Relaxed structures from a DFT study of these cases:
- WCl5 adsorbed on amorphous SiO2 with 4.1 OH per nm²
- the reaction O-H* + WCl5 → O-WCl4* + HCl on amorphous SiO2 with 4.1 OH per nm²
- the reaction WCl5 → WCl4* + Cl* on amorphous SiO2 with 4.1 OH per nm²

They can include metastable forms and reference structures, such as a clean host or a free molecule. Learned potentials proposed many of the starting structures, and made any amorphous part.

A slab (Cl5H12O60Si29W, net moment 1 μB), relaxed in r2SCAN+rVV10 with the first 34 atoms held:
107
Lattice="12.0481 0 0 -0.1842 12.0409 0 0 0 30" pbc="T T F"
H 6.495 8.504 6
H 1.397 2.37 6.221
H 5.891 4.253 6.189
H 11.44 11.547 6.236
O 0.269 11.59 6.618
O 0.771 2.226 6.933
O 8.161 3.645 7.092
H 10.634 4.226 7.212
Si 6.606 3.958 7.436
Si 6.571 8.685 7.449
Si 0.771 0.764 7.654
O 7.192 10.182 7.744
H 2.94 4.14 7.884
Si 9.444 3.98 8.027
O 5.941 2.668 8.148
O 7.549 7.546 8.092
O 5.076 8.57 8.086
O 2.237 0.405 8.21
O 6.488 5.182 8.481
O 9.145 0.083 8.704
O 11.695 0.874 8.784
O 9.067 5.368 8.81
O 3.884 10.753 8.875
O 9.703 2.679 8.951
Si 7.654 6.183 8.968
Si 7.948 10.878 9
Si 3.326 0.06 9.346
Si 10.2 1.178 9.301
Si 4.285 9.267 9.312
O 8.806 9.659 9.647
O 2.968 8.441 9.835
O 6.863 11.426 10.101
O 5.329 9.28 10.562
O 2.308 11.819 10.685
Si 3.011 4.296 9.33
O 3.006 5.892 9.459
O 4.473 1.166 9.663
Si 5.361 2.52 9.665
O 4.384 3.753 9.986
O 1.812 3.581 10.152
O 7.33 6.409 10.541
Si 2.844 7.02 10.573
O 6.534 2.646 10.798
O 10.34 1.086 10.902
Si 9.197 9.475 11.216
O 1.403 6.786 11.277
O 11.739 3.259 11.541
O 10.688 9.984 11.493
O 4.132 7.028 11.575
Si 1.306 3.304 11.671
O 8.995 7.964 11.725
Si 7.104 11.492 11.705
O 9.061 3.182 11.768
Si 10.467 2.35 11.916
Si 4.955 8.401 11.91
O 7.942 0.875 12.038
Si 7.623 2.452 11.98
Si 7.651 7.085 11.967
Si 2.011 0.277 12.143
O 8.185 10.374 12.102
O 1.959 1.91 12.22
O 0.333 11.78 12.355
O 6.404 8 12.481
O 1.693 4.57 12.635
Si 1.166 6.114 12.744
O 5.862 11.333 12.732
Si 11.445 10.557 12.801
O 3.974 9.257 12.859
O 7.921 6.063 13.192
O 11.695 6.147 13.319
O 0.254 9.306 13.345
O 2.754 11.608 13.272
O 10.735 1.81 13.404
O 7.159 2.798 13.506
O 1.958 7.155 13.719
O 10.391 11.204 13.872
Si 3.355 10.263 13.967
Si 1.159 8.429 14.376
Si 5.931 11.303 14.381
Si 10.339 0.667 14.475
Si 8.171 6.542 14.735
H 8.042 10.588 14.657
O 8.759 0.923 14.756
Si 7.42 1.823 14.787
Si 11.208 6.523 14.847
O 9.696 7.078 14.829
O 6.213 0.777 14.933
O 2.279 9.473 14.892
O 7.14 10.338 14.889
O 4.562 10.695 14.941
H 7.139 8.563 15.123
O 7.137 7.61 15.318
O 0.116 7.738 15.406
O 7.988 5.23 15.707
O 11.363 5.17 15.709
O 11.215 0.753 15.816
H 7.651 3.799 15.835
O 7.436 2.829 16.088
H 10.974 1.399 16.49
H 10.799 4.982 16.464
H 7.71 5.461 16.618
Cl 8.085 0.275 17.832
Cl 9.813 3.066 17.822
Cl 5.369 2.063 18.073
W 7.575 2.483 18.257
Cl 7.105 4.776 18.566
Cl 7.884 2.224 20.46

A slab (Cl5H12O60Si29W, net moment 1 μB), relaxed in r2SCAN+rVV10 with the first 34 atoms held:
107
Lattice="12.0481 0 0 -0.1842 12.0409 0 0 0 30" pbc="T T F"
H 6.495 8.504 6
H 1.397 2.37 6.221
H 5.891 4.253 6.189
H 11.44 11.547 6.236
O 0.269 11.59 6.618
O 0.771 2.226 6.933
O 8.161 3.645 7.092
H 10.634 4.226 7.212
Si 6.606 3.958 7.436
Si 6.571 8.685 7.449
Si 0.771 0.764 7.654
O 7.192 10.182 7.744
H 2.94 4.14 7.884
Si 9.444 3.98 8.027
O 5.941 2.668 8.148
O 7.549 7.546 8.092
O 5.076 8.57 8.086
O 2.237 0.405 8.21
O 6.488 5.182 8.481
O 9.145 0.083 8.704
O 11.695 0.874 8.784
O 9.067 5.368 8.81
O 3.884 10.753 8.875
O 9.703 2.679 8.951
Si 7.654 6.183 8.968
Si 7.948 10.878 9
Si 3.326 0.06 9.346
Si 10.2 1.178 9.301
Si 4.285 9.267 9.312
O 8.806 9.659 9.647
O 2.968 8.441 9.835
O 6.863 11.426 10.101
O 5.329 9.28 10.562
O 2.308 11.819 10.685
Si 3.007 4.295 9.331
O 2.999 5.891 9.463
O 4.473 1.165 9.663
Si 5.362 2.52 9.667
O 4.38 3.75 9.986
O 1.803 3.587 10.156
O 7.308 6.432 10.527
Si 2.849 7.021 10.576
O 6.532 2.644 10.801
O 10.34 1.089 10.903
Si 9.203 9.475 11.214
O 1.411 6.792 11.293
O 10.691 9.987 11.495
O 11.73 3.265 11.553
O 4.138 7.027 11.574
Si 1.298 3.305 11.673
O 8.995 7.962 11.715
Si 7.104 11.484 11.706
O 9.05 3.171 11.801
Si 10.461 2.346 11.93
Si 4.959 8.402 11.913
O 7.934 0.868 12.04
Si 7.606 2.444 11.999
Si 7.649 7.088 11.954
Si 2.017 0.279 12.144
O 8.193 10.372 12.102
O 1.955 1.912 12.219
O 0.344 11.773 12.367
O 6.405 7.996 12.501
O 1.694 4.568 12.644
O 5.873 11.295 12.738
Si 1.181 6.115 12.756
O 3.962 9.253 12.85
Si 11.439 10.562 12.807
O 7.937 6.014 13.121
O 0.241 9.297 13.348
O 2.775 11.622 13.268
O 10.752 1.799 13.411
O 11.712 6.139 13.351
O 7.106 2.771 13.515
O 1.963 7.16 13.737
O 10.389 11.209 13.879
Si 3.368 10.274 13.96
Si 1.175 8.452 14.373
Si 5.955 11.244 14.39
Si 10.324 0.672 14.491
H 8.024 10.386 14.562
Si 8.278 6.347 14.679
O 9.703 7.133 14.731
O 8.749 0.957 14.753
Si 7.379 1.807 14.807
Si 11.216 6.601 14.846
O 6.216 0.717 14.94
O 2.281 9.499 14.886
O 7.129 10.238 14.888
O 4.572 10.659 14.946
H 7.005 8.122 15.245
O 8.497 4.911 15.438
O 7.127 7.179 15.421
O 0.142 7.773 15.432
O 11.179 0.765 15.843
O 11.209 5.303 15.832
H 7.688 3.724 15.885
H 9.36 4.818 15.886
O 7.331 2.798 16.12
H 10.878 1.373 16.534
H 11.736 5.288 16.633
Cl 8.039 0.298 17.737
Cl 9.823 2.992 17.893
Cl 5.271 2.071 18.335
W 7.518 2.459 18.298
Cl 7.148 4.717 18.37
Cl 7.796 2.119 20.497

A slab (Cl5H12O60Si29W, net moment 1 μB), relaxed in r2SCAN+rVV10 with the first 34 atoms held:
107
Lattice="12.0481 0 0 -0.1842 12.0409 0 0 0 30" pbc="T T F"
H 6.495 8.504 6
H 1.397 2.37 6.221
H 5.891 4.253 6.189
H 11.44 11.547 6.236
O 0.269 11.59 6.618
O 0.771 2.226 6.933
O 8.161 3.645 7.092
H 10.634 4.226 7.212
Si 6.606 3.958 7.436
Si 6.571 8.685 7.449
Si 0.771 0.764 7.654
O 7.192 10.182 7.744
H 2.94 4.14 7.884
Si 9.444 3.98 8.027
O 5.941 2.668 8.148
O 7.549 7.546 8.092
O 5.076 8.57 8.086
O 2.237 0.405 8.21
O 6.488 5.182 8.481
O 9.145 0.083 8.704
O 11.695 0.874 8.784
O 9.067 5.368 8.81
O 3.884 10.753 8.875
O 9.703 2.679 8.951
Si 7.654 6.183 8.968
Si 7.948 10.878 9
Si 3.326 0.06 9.346
Si 10.2 1.178 9.301
Si 4.285 9.267 9.312
O 8.806 9.659 9.647
O 2.968 8.441 9.835
O 6.863 11.426 10.101
O 5.329 9.28 10.562
O 2.308 11.819 10.685
Si 3.011 4.289 9.329
O 2.992 5.883 9.474
O 4.47 1.165 9.659
Si 5.365 2.515 9.67
O 4.384 3.749 9.99
O 1.804 3.565 10.135
O 7.316 6.418 10.534
Si 2.842 7.024 10.575
O 6.527 2.618 10.812
O 10.348 1.094 10.902
Si 9.197 9.468 11.214
O 1.394 6.821 11.28
O 11.727 3.278 11.543
O 10.684 9.987 11.498
O 4.129 7.026 11.578
Si 1.295 3.306 11.654
O 8.997 7.954 11.714
Si 7.107 11.485 11.705
O 9.04 3.178 11.77
Si 10.451 2.364 11.913
Si 4.957 8.401 11.911
O 7.963 0.855 12.048
Si 7.61 2.429 12.009
Si 7.652 7.078 11.964
Si 2.006 0.281 12.142
O 8.177 10.354 12.1
O 1.947 1.916 12.215
O 0.329 11.785 12.371
O 6.401 7.988 12.493
O 1.696 4.59 12.597
Si 1.168 6.13 12.735
O 5.863 11.31 12.723
O 3.964 9.255 12.849
Si 11.421 10.575 12.81
O 7.933 6.034 13.16
O 11.708 6.143 13.341
O 2.761 11.62 13.268
O 10.725 1.837 13.406
O 0.232 9.32 13.363
O 7.133 2.761 13.52
O 1.959 7.165 13.723
O 10.34 11.221 13.858
Si 3.367 10.275 13.958
Si 1.168 8.455 14.37
Si 5.959 11.263 14.375
Si 10.324 0.691 14.475
Cl 4.463 4.689 14.458
H 8.025 10.398 14.525
Si 8.243 6.427 14.721
Si 11.196 6.598 14.839
O 9.698 7.167 14.752
O 6.249 0.716 14.94
O 8.782 0.995 14.853
Si 7.389 1.857 14.876
O 2.287 9.49 14.886
O 7.133 10.243 14.858
O 4.574 10.675 14.936
H 7.019 8.287 15.149
O 7.102 7.347 15.371
O 0.139 7.763 15.419
Cl 1.701 3.327 15.588
O 8.378 5.063 15.601
O 11.309 0.733 15.751
O 11.136 5.308 15.832
H 11.937 4.772 15.937
H 9.287 4.903 15.908
H 11.585 1.574 16.119
H 7.517 3.699 16.082
O 7.218 2.772 16.175
W 3.656 4.345 16.489
Cl 2.286 5.925 17.308
Cl 5.417 5.365 17.502
Cl 3.995 2.484 17.654

A slab (Cl5H12O60Si29W, net moment 1 μB), relaxed in r2SCAN+rVV10 with the first 34 atoms held:
107
Lattice="12.0481 0 0 -0.1842 12.0409 0 0 0 30" pbc="T T F"
H 6.495 8.504 6
H 1.397 2.37 6.221
H 5.891 4.253 6.189
H 11.44 11.547 6.236
O 0.269 11.59 6.618
O 0.771 2.226 6.933
O 8.161 3.645 7.092
H 10.634 4.226 7.212
Si 6.606 3.958 7.436
Si 6.571 8.685 7.449
Si 0.771 0.764 7.654
O 7.192 10.182 7.744
H 2.94 4.14 7.884
Si 9.444 3.98 8.027
O 5.941 2.668 8.148
O 7.549 7.546 8.092
O 5.076 8.57 8.086
O 2.237 0.405 8.21
O 6.488 5.182 8.481
O 9.145 0.083 8.704
O 11.695 0.874 8.784
O 9.067 5.368 8.81
O 3.884 10.753 8.875
O 9.703 2.679 8.951
Si 7.654 6.183 8.968
Si 7.948 10.878 9
Si 3.326 0.06 9.346
Si 10.2 1.178 9.301
Si 4.285 9.267 9.312
O 8.806 9.659 9.647
O 2.968 8.441 9.835
O 6.863 11.426 10.101
O 5.329 9.28 10.562
O 2.308 11.819 10.685
Si 2.958 4.282 9.344
O 2.999 5.878 9.487
Si 5.332 2.52 9.634
O 4.474 1.153 9.658
O 4.322 3.713 9.998
O 1.733 3.576 10.166
O 7.373 6.424 10.549
O 6.585 2.667 10.636
Si 2.884 7.021 10.597
O 10.3 1.082 10.91
Si 9.291 9.505 11.189
O 1.489 6.739 11.371
O 10.861 9.834 11.388
O 4.186 7.053 11.577
Si 1.281 3.249 11.699
O 11.709 3.165 11.716
O 9.03 8.02 11.733
Si 7.199 11.555 11.703
O 9.019 3.225 11.795
Si 7.532 2.559 11.925
Si 5.014 8.42 11.921
Si 10.365 2.306 11.974
Si 7.706 7.115 11.968
O 8.416 10.557 12.042
O 7.861 0.991 12.11
Si 2.031 0.241 12.159
O 1.945 1.861 12.228
O 0.362 11.684 12.422
O 6.471 8.044 12.472
O 1.755 4.472 12.67
Si 11.77 10.234 12.653
Si 1.306 6.027 12.825
O 5.999 11.273 12.755
O 0.837 9.11 12.94
O 4.09 9.282 12.911
O 6.764 3.096 13.233
O 7.999 6.127 13.209
O 2.835 11.626 13.256
O 11.847 6.088 13.425
O 10.411 1.682 13.468
O 2.195 6.982 13.818
Si 3.509 10.34 13.987
Si 1.475 8.378 14.272
Cl 10.542 10.312 14.313
Si 6.063 11.506 14.382
Si 8.314 6.653 14.728
O 6.327 1.01 14.805
Si 6.893 2.521 14.753
O 9.849 7.158 14.771
Si 11.37 6.659 14.899
O 2.468 9.482 14.9
O 7.338 10.658 14.92
O 4.68 10.889 14.942
Si 9.979 1.994 14.983
H 7.388 8.733 14.965
O 8.48 2.493 15.12
O 0.268 7.944 15.246
O 7.332 7.809 15.253
O 10.987 3.069 15.671
O 8.091 5.35 15.689
O 6.062 3.404 15.798
H 7.723 10.826 15.793
O 10.123 0.624 15.881
H 11.86 2.689 15.87
H 6.448 4.281 15.933
H 11.25 4.697 15.967
Cl 1.002 0.741 16.068
O 11.563 5.611 16.095
H 8.494 5.407 16.559
W 10.992 11.639 16.977
Cl 0.297 9.921 17.465
Cl 9.108 10.404 17.601
Cl 11.218 0.776 18.869

A slab (Cl5H12O60Si29W, net moment 1 μB), relaxed in r2SCAN+rVV10 with the first 34 atoms held:
107
Lattice="12.0481 0 0 -0.1842 12.0409 0 0 0 30" pbc="T T F"
H 6.495 8.504 6
H 1.397 2.37 6.221
H 5.891 4.253 6.189
H 11.44 11.547 6.236
O 0.269 11.59 6.618
O 0.771 2.226 6.933
O 8.161 3.645 7.092
H 10.634 4.226 7.212
Si 6.606 3.958 7.436
Si 6.571 8.685 7.449
Si 0.771 0.764 7.654
O 7.192 10.182 7.744
H 2.94 4.14 7.884
Si 9.444 3.98 8.027
O 5.941 2.668 8.148
O 7.549 7.546 8.092
O 5.076 8.57 8.086
O 2.237 0.405 8.21
O 6.488 5.182 8.481
O 9.145 0.083 8.704
O 11.695 0.874 8.784
O 9.067 5.368 8.81
O 3.884 10.753 8.875
O 9.703 2.679 8.951
Si 7.654 6.183 8.968
Si 7.948 10.878 9
Si 3.326 0.06 9.346
Si 10.2 1.178 9.301
Si 4.285 9.267 9.312
O 8.806 9.659 9.647
O 2.968 8.441 9.835
O 6.863 11.426 10.101
O 5.329 9.28 10.562
O 2.308 11.819 10.685
Si 3.009 4.298 9.33
O 3.01 5.893 9.463
O 4.473 1.164 9.663
Si 5.36 2.519 9.664
O 4.378 3.747 9.987
O 1.801 3.595 10.153
O 7.309 6.424 10.532
Si 2.851 7.022 10.576
O 6.534 2.648 10.792
O 10.334 1.085 10.904
Si 9.212 9.468 11.21
O 1.409 6.786 11.285
O 11.73 3.265 11.549
O 10.706 9.968 11.483
O 4.135 7.034 11.581
Si 1.297 3.308 11.669
O 9 7.954 11.708
Si 7.114 11.469 11.714
O 9.052 3.168 11.787
Si 10.461 2.343 11.926
Si 4.958 8.409 11.916
Si 7.606 2.45 11.989
Si 7.649 7.09 11.957
Si 2.005 0.282 12.137
O 7.906 0.87 12.062
O 8.214 10.374 12.088
O 1.951 1.915 12.215
O 0.334 11.776 12.345
O 6.406 8.006 12.496
O 1.693 4.567 12.646
Si 1.182 6.117 12.751
Si 11.435 10.563 12.797
O 5.894 11.241 12.759
O 3.963 9.26 12.858
O 7.925 6.035 13.147
O 2.755 11.625 13.265
O 10.749 1.805 13.411
O 11.719 6.128 13.359
O 0.242 9.305 13.351
O 7.115 2.814 13.501
O 1.967 7.165 13.726
O 10.39 11.221 13.858
Si 3.355 10.282 13.96
Si 1.173 8.451 14.37
Si 5.943 11.275 14.406
Si 10.311 0.667 14.48
Si 8.244 6.421 14.7
O 9.702 7.138 14.748
O 8.753 1.008 14.78
Si 7.378 1.846 14.787
Si 11.206 6.594 14.849
O 6.203 0.764 14.911
O 2.279 9.496 14.889
O 7.157 10.337 14.942
O 4.543 10.709 14.946
H 7.06 8.284 15.144
O 7.124 7.346 15.375
O 0.149 7.755 15.426
O 8.371 5.021 15.549
H 7.624 10.667 15.721
O 11.177 0.756 15.832
H 7.602 3.776 15.921
O 11.118 5.325 15.867
H 9.236 4.91 15.984
O 7.288 2.824 16.111
H 11.902 4.909 16.23
H 10.807 1.259 16.568
Cl 7.968 0.111 17.763
Cl 9.661 2.897 17.861
Cl 5.225 1.828 18.011
W 7.406 2.353 18.253
Cl 6.917 4.573 18.592
Cl 7.693 1.981 20.447

A slab (Cl5H12O60Si29W, net moment 1 μB), relaxed in r2SCAN+rVV10 with the first 34 atoms held:
107
Lattice="12.0481 0 0 -0.1842 12.0409 0 0 0 30" pbc="T T F"
H 6.495 8.504 6
H 1.397 2.37 6.221
H 5.891 4.253 6.189
H 11.44 11.547 6.236
O 0.269 11.59 6.618
O 0.771 2.226 6.933
O 8.161 3.645 7.092
H 10.634 4.226 7.212
Si 6.606 3.958 7.436
Si 6.571 8.685 7.449
Si 0.771 0.764 7.654
O 7.192 10.182 7.744
H 2.94 4.14 7.884
Si 9.444 3.98 8.027
O 5.941 2.668 8.148
O 7.549 7.546 8.092
O 5.076 8.57 8.086
O 2.237 0.405 8.21
O 6.488 5.182 8.481
O 9.145 0.083 8.704
O 11.695 0.874 8.784
O 9.067 5.368 8.81
O 3.884 10.753 8.875
O 9.703 2.679 8.951
Si 7.654 6.183 8.968
Si 7.948 10.878 9
Si 3.326 0.06 9.346
Si 10.2 1.178 9.301
Si 4.285 9.267 9.312
O 8.806 9.659 9.647
O 2.968 8.441 9.835
O 6.863 11.426 10.101
O 5.329 9.28 10.562
O 2.308 11.819 10.685
Si 3.02 4.299 9.329
O 3.029 5.895 9.453
O 4.472 1.163 9.661
Si 5.367 2.513 9.669
O 4.385 3.744 9.992
O 1.807 3.605 10.154
O 7.322 6.421 10.536
Si 2.852 7.018 10.569
O 6.53 2.617 10.809
O 10.354 1.1 10.903
Si 9.198 9.471 11.213
O 1.404 6.767 11.262
O 11.731 3.286 11.548
O 10.683 10.003 11.489
O 4.131 7.031 11.581
Si 1.298 3.321 11.667
O 9.002 7.96 11.717
Si 7.109 11.49 11.703
O 9.044 3.182 11.773
Si 10.456 2.37 11.914
Si 4.96 8.403 11.913
O 7.97 0.859 12.04
Si 7.614 2.432 12.006
Si 7.657 7.08 11.968
Si 2.012 0.288 12.14
O 8.179 10.358 12.103
O 1.951 1.923 12.211
O 0.334 11.795 12.375
O 6.406 7.992 12.495
O 1.7 4.577 12.648
Si 1.184 6.129 12.744
O 5.866 11.317 12.721
O 3.968 9.268 12.845
Si 11.42 10.586 12.803
O 7.949 6.04 13.163
O 2.774 11.641 13.268
O 10.731 1.838 13.405
O 11.731 6.137 13.369
O 0.221 9.332 13.361
O 7.128 2.761 13.514
O 1.969 7.214 13.677
O 10.345 11.227 13.862
Si 3.375 10.289 13.954
Si 1.176 8.474 14.357
H 8.008 10.353 14.424
Si 5.965 11.263 14.372
Si 10.309 0.704 14.468
Cl 4.008 3.131 14.568
Si 8.27 6.419 14.725
O 8.764 0.984 14.833
O 9.723 7.162 14.754
O 7.146 10.245 14.843
O 6.247 0.715 14.939
Si 7.381 1.859 14.873
Si 11.226 6.605 14.864
O 2.28 9.523 14.878
O 4.582 10.674 14.936
H 7.022 8.261 15.16
O 7.132 7.328 15.395
O 0.165 7.782 15.423
O 8.414 5.048 15.593
O 11.28 0.91 15.742
H 9.317 4.898 15.922
O 11.156 5.341 15.886
H 7.549 3.696 16.066
O 7.222 2.778 16.169
H 11.962 4.915 16.204
Cl 2.677 5.543 16.302
H 11.329 0.238 16.423
W 3.328 3.335 16.661
Cl 1.164 2.92 17.147
Cl 3.801 1.15 17.164
Cl 4.659 4.031 18.305

A slab (H12O60Si29), relaxed in r2SCAN+rVV10 with the first 34 atoms held:
101
Lattice="12.0481 0 0 -0.1842 12.0409 0 0 0 30" pbc="T T F"
H 6.495 8.504 6
H 1.397 2.37 6.221
H 5.891 4.253 6.189
H 11.44 11.547 6.236
O 0.269 11.59 6.618
O 0.771 2.226 6.933
O 8.161 3.645 7.092
H 10.634 4.226 7.212
Si 6.606 3.958 7.436
Si 6.571 8.685 7.449
Si 0.771 0.764 7.654
O 7.192 10.182 7.744
H 2.94 4.14 7.884
Si 9.444 3.98 8.027
O 5.941 2.668 8.148
O 7.549 7.546 8.092
O 5.076 8.57 8.086
O 2.237 0.405 8.21
O 6.488 5.182 8.481
O 9.145 0.083 8.704
O 11.695 0.874 8.784
O 9.067 5.368 8.81
O 3.884 10.753 8.875
O 9.703 2.679 8.951
Si 7.654 6.183 8.968
Si 7.948 10.878 9
Si 3.326 0.06 9.346
Si 10.2 1.178 9.301
Si 4.285 9.267 9.312
O 8.806 9.659 9.647
O 2.968 8.441 9.835
O 6.863 11.426 10.101
O 5.329 9.28 10.562
O 2.308 11.819 10.685
Si 3.012 4.296 9.33
O 3.002 5.891 9.466
O 4.47 1.167 9.662
Si 5.363 2.519 9.668
O 4.384 3.752 9.985
O 1.809 3.582 10.152
O 7.335 6.404 10.545
Si 2.843 7.022 10.577
O 6.528 2.64 10.805
O 10.361 1.095 10.9
Si 9.193 9.476 11.218
O 1.403 6.789 11.289
O 10.686 9.982 11.495
O 11.739 3.277 11.555
O 4.127 7.034 11.583
O 9.058 3.196 11.744
Si 1.307 3.307 11.67
O 8.999 7.963 11.723
Si 7.112 11.503 11.705
Si 10.459 2.367 11.906
Si 4.957 8.405 11.911
O 7.98 0.877 12.002
Si 7.628 2.448 11.983
Si 7.655 7.085 11.97
Si 2.008 0.279 12.139
O 8.177 10.369 12.102
O 1.953 1.911 12.221
O 0.33 11.78 12.352
O 6.406 8.001 12.478
O 1.707 4.567 12.639
O 5.87 11.379 12.739
Si 1.18 6.109 12.753
Si 11.453 10.55 12.797
O 3.987 9.268 12.863
O 7.926 6.09 13.219
O 11.712 6.123 13.349
O 0.273 9.298 13.331
O 2.75 11.615 13.27
O 10.703 1.824 13.399
O 7.184 2.773 13.507
O 1.971 7.151 13.73
O 10.41 11.185 13.884
Si 3.366 10.279 13.965
Si 10.328 0.656 14.449
Si 1.178 8.436 14.372
Si 5.93 11.361 14.392
O 8.747 0.837 14.743
Si 7.46 1.852 14.842
Si 8.171 6.61 14.751
O 9.71 7.11 14.826
H 8.028 10.699 14.752
Si 11.215 6.546 14.855
O 2.294 9.48 14.891
O 7.13 10.379 14.901
O 4.562 10.729 14.939
O 6.224 0.815 14.97
H 7.142 8.66 15.07
O 7.149 7.711 15.295
O 0.132 7.754 15.41
O 11.241 0.784 15.775
O 11.323 5.21 15.768
O 7.954 5.367 15.808
H 7.766 3.728 15.956
O 7.598 2.78 16.132
H 11.322 1.648 16.184
H 7.34 5.632 16.502
H 10.789 5.179 16.565

A slab (H12O60Si29), relaxed in r2SCAN+rVV10 with the first 34 atoms held:
101
Lattice="12.0481 0 0 -0.1842 12.0409 0 0 0 30" pbc="T T F"
H 6.495 8.504 6
H 1.397 2.37 6.221
H 5.891 4.253 6.189
H 11.44 11.547 6.236
O 0.269 11.59 6.618
O 0.771 2.226 6.933
O 8.161 3.645 7.092
H 10.634 4.226 7.212
Si 6.606 3.958 7.436
Si 6.571 8.685 7.449
Si 0.771 0.764 7.654
O 7.192 10.182 7.744
H 2.94 4.14 7.884
Si 9.444 3.98 8.027
O 5.941 2.668 8.148
O 7.549 7.546 8.092
O 5.076 8.57 8.086
O 2.237 0.405 8.21
O 6.488 5.182 8.481
O 9.145 0.083 8.704
O 11.695 0.874 8.784
O 9.067 5.368 8.81
O 3.884 10.753 8.875
O 9.703 2.679 8.951
Si 7.654 6.183 8.968
Si 7.948 10.878 9
Si 3.326 0.06 9.346
Si 10.2 1.178 9.301
Si 4.285 9.267 9.312
O 8.806 9.659 9.647
O 2.968 8.441 9.835
O 6.863 11.426 10.101
O 5.329 9.28 10.562
O 2.308 11.819 10.685
Si 3.01 4.295 9.33
O 2.998 5.891 9.469
O 4.471 1.167 9.662
Si 5.363 2.52 9.668
O 4.382 3.753 9.985
O 1.807 3.58 10.15
O 7.337 6.409 10.545
Si 2.842 7.023 10.579
O 6.526 2.644 10.808
O 10.359 1.094 10.9
Si 9.194 9.479 11.217
O 1.403 6.792 11.293
O 10.687 9.987 11.49
O 11.739 3.273 11.557
O 4.127 7.034 11.583
O 9.057 3.196 11.747
Si 1.306 3.305 11.669
O 9.002 7.966 11.727
Si 7.111 11.504 11.706
Si 10.457 2.364 11.907
Si 4.958 8.404 11.911
O 7.977 0.879 11.999
Si 7.626 2.45 11.986
Si 7.658 7.087 11.971
Si 2.009 0.281 12.138
O 8.178 10.372 12.103
O 1.957 1.912 12.221
O 0.331 11.785 12.348
O 6.406 8.001 12.478
O 1.707 4.567 12.636
O 5.869 11.378 12.74
Si 1.176 6.106 12.753
Si 11.456 10.552 12.791
O 3.985 9.267 12.862
O 7.932 6.087 13.213
O 11.705 6.117 13.345
O 0.28 9.299 13.316
O 2.749 11.615 13.27
O 10.7 1.819 13.4
O 7.185 2.771 13.512
O 1.961 7.146 13.738
O 10.421 11.181 13.887
Si 3.365 10.278 13.964
Si 10.325 0.65 14.449
Si 1.173 8.44 14.368
Si 5.928 11.361 14.393
O 8.74 0.817 14.732
Si 7.463 1.845 14.843
Si 8.161 6.577 14.758
H 8.023 10.731 14.784
Si 11.245 6.519 14.867
O 9.717 7.004 14.881
O 2.291 9.48 14.89
O 7.131 10.384 14.905
O 4.56 10.727 14.939
O 6.22 0.815 14.97
H 7.18 8.667 15.053
O 7.178 7.72 15.288
O 0.116 7.772 15.406
O 11.224 0.786 15.783
O 11.472 5.192 15.774
O 7.837 5.339 15.787
H 7.755 3.716 15.979
O 7.627 2.758 16.139
H 11.26 1.644 16.21
H 7.201 5.624 16.451
H 11.341 5.274 16.721

A slab (Cl4H11O60Si29W, net moment 1 μB), relaxed in r2SCAN+rVV10 with the first 34 atoms held:
105
Lattice="12.0481 0 0 -0.1842 12.0409 0 0 0 30" pbc="T T F"
H 6.495 8.504 6
H 1.397 2.37 6.221
H 5.891 4.253 6.189
H 11.44 11.547 6.236
O 0.269 11.59 6.618
O 0.771 2.226 6.933
O 8.161 3.645 7.092
H 10.634 4.226 7.212
Si 6.606 3.958 7.436
Si 6.571 8.685 7.449
Si 0.771 0.764 7.654
O 7.192 10.182 7.744
H 2.94 4.14 7.884
Si 9.444 3.98 8.027
O 5.941 2.668 8.148
O 7.549 7.546 8.092
O 5.076 8.57 8.086
O 2.237 0.405 8.21
O 6.488 5.182 8.481
O 9.145 0.083 8.704
O 11.695 0.874 8.784
O 9.067 5.368 8.81
O 3.884 10.753 8.875
O 9.703 2.679 8.951
Si 7.654 6.183 8.968
Si 7.948 10.878 9
Si 3.326 0.06 9.346
Si 10.2 1.178 9.301
Si 4.285 9.267 9.312
O 8.806 9.659 9.647
O 2.968 8.441 9.835
O 6.863 11.426 10.101
O 5.329 9.28 10.562
O 2.308 11.819 10.685
Si 3.018 4.302 9.332
O 3.018 5.896 9.472
O 4.475 1.163 9.661
Si 5.362 2.515 9.661
O 4.389 3.748 9.99
O 1.81 3.599 10.152
O 7.323 6.453 10.528
Si 2.845 7.026 10.586
O 6.562 2.629 10.766
O 10.335 1.068 10.899
Si 9.195 9.486 11.221
O 1.406 6.792 11.295
O 11.748 3.247 11.542
O 10.666 10.036 11.505
O 4.131 7.041 11.59
Si 1.32 3.319 11.675
O 9.007 7.973 11.741
Si 7.088 11.483 11.707
O 9.077 3.152 11.831
Si 10.501 2.308 11.923
Si 4.957 8.412 11.924
O 7.954 0.855 12.046
Si 7.607 2.421 11.979
Si 7.655 7.106 11.964
Si 2.01 0.294 12.14
O 8.156 10.353 12.107
O 1.983 1.928 12.211
O 0.316 11.836 12.349
O 6.399 7.982 12.518
O 1.702 4.584 12.641
O 5.844 11.337 12.722
Si 1.175 6.13 12.77
Si 11.425 10.618 12.812
O 3.982 9.273 12.87
O 7.934 5.995 13.094
O 0.265 9.373 13.319
O 2.75 11.625 13.263
O 10.764 1.793 13.41
O 11.719 6.138 13.381
O 7.081 2.804 13.464
H 9.328 3.853 13.5
O 1.946 7.2 13.734
O 10.365 11.249 13.891
Si 3.363 10.294 13.973
O 9.384 4.216 14.398
Si 1.147 8.493 14.365
H 7.973 10.348 14.406
Si 5.942 11.315 14.381
Si 10.303 0.708 14.522
Si 8.652 5.646 14.491
O 8.747 1.073 14.815
Si 7.36 1.898 14.806
O 6.197 0.799 14.902
O 2.278 9.514 14.892
O 7.142 10.37 14.89
O 4.559 10.731 14.947
Si 11.335 6.49 14.96
O 9.724 6.758 14.955
O 0.077 7.854 15.392
O 7.511 5.478 15.681
H 6.815 6.139 15.789
O 11.174 0.788 15.865
O 11.81 5.334 15.958
O 7.218 2.86 16.104
H 11.188 4.671 16.291
H 10.927 1.46 16.512
Cl 5.202 4.713 17.418
Cl 9.751 3.448 17.486
W 7.415 4.057 17.491
Cl 8.037 5.964 18.566
Cl 7.091 2.72 19.26
